Relaxed crystal structures

Cu2MoSe4 (I-42m), relaxed in r2SCAN:
{"group": "I-42m", "cell": {"a": 5.537, "c": 11.172}, "sites": [["Mo", "2a", 0, 0, 0], ["Cu", "4c", 0, 0.5, 0], ["Se", "8i", 0.2429, 0.2429, 0.1255]]}

WMoSe4 (Pmma), relaxed in r2SCAN:
{"group": "Pmma", "cell": {"a": 13.679, "b": 3.319, "c": 5.749}, "sites": [["Mo", "2e", 0.25, 0, 0.3321], ["W", "2f", 0.25, 0.5, 0.8344], ["Se", "4i", 0.129, 0, 0.6667], ["Se", "4j", 0.1287, 0.5, 0.1662]]}

W2MoSe6 (P-62m), relaxed in r2SCAN:
{"group": "P-62m", "cell": {"a": 5.745, "c": 7.56}, "sites": [["Mo", "1a", 0, 0, 0], ["W", "2c", "1/3", "2/3", 0], ["Se", "6i", 0.3338, 0, 0.2193]]}

WMoSe4 (P-6m2), relaxed in r2SCAN:
{"group": "P-6m2", "cell": {"a": 3.316, "c": 15.112}, "sites": [["Mo", "1a", 0, 0, 0], ["W", "1b", 0, 0, 0.5], ["Se", "2h", "1/3", "2/3", 0.1095], ["Se", "2h", "1/3", "2/3", 0.3901]]}

LiMoSe2 (P-1), relaxed in r2SCAN:
{"group": "P-1", "cell": {"a": 6.937, "b": 7.126, "c": 6.59, "alpha": 90.15, "beta": 90.22, "gamma": 119.44}, "sites": [["Mo", "2i", 0.1951, 0.2036, -0.0003], ["Mo", "2i", 0.2485, 0.8126, 0.0033], ["Se", "2i", 0.0876, 0.9327, 0.2787], ["Se", "2i", 0.5761, 0.8937, 0.2463], ["Se", "2i", 0.0842, 0.433, 0.2175], ["Se", "2i", 0.5874, 0.4095, 0.1956], ["Li", "2i", 0.277, 0.2998, 0.4877], ["Li", "2i", 0.2504, 0.7386, 0.5293]]}

MoSeS (P63mc), relaxed in r2SCAN:
{"group": "P6_3mc", "cell": {"a": 3.251, "c": 13.252}, "sites": [["Mo", "2b", "1/3", "2/3", 0.25], ["Se", "2b", "1/3", "2/3", 0.6225], ["S", "2b", "1/3", "2/3", 0.8646]]}

Tl2MoSe4 (I-42m), relaxed in r2SCAN:
{"group": "I-42m", "cell": {"a": 7.804, "c": 7.809}, "sites": [["Mo", "2a", 0, 0, 0], ["Tl", "4c", 0, 0.5, 0], ["Se", "8i", 0.174, 0.174, 0.1671]]}

Na2MoSe4 (I-42m), relaxed in r2SCAN:
{"group": "I-42m", "cell": {"a": 7.25, "c": 7.924}, "sites": [["Mo", "2a", 0, 0, 0], ["Na", "4c", 0, 0.5, 0], ["Se", "8i", 0.1839, 0.1839, 0.1719]]}

WMoSe4 (P-6m2), relaxed in r2SCAN:
{"group": "P-6m2", "cell": {"a": 3.318, "c": 13.682}, "sites": [["Mo", "1c", "1/3", "2/3", 0], ["W", "1f", "2/3", "1/3", 0.5], ["Se", "2i", "2/3", "1/3", 0.1209], ["Se", "2h", "1/3", "2/3", 0.3786]]}
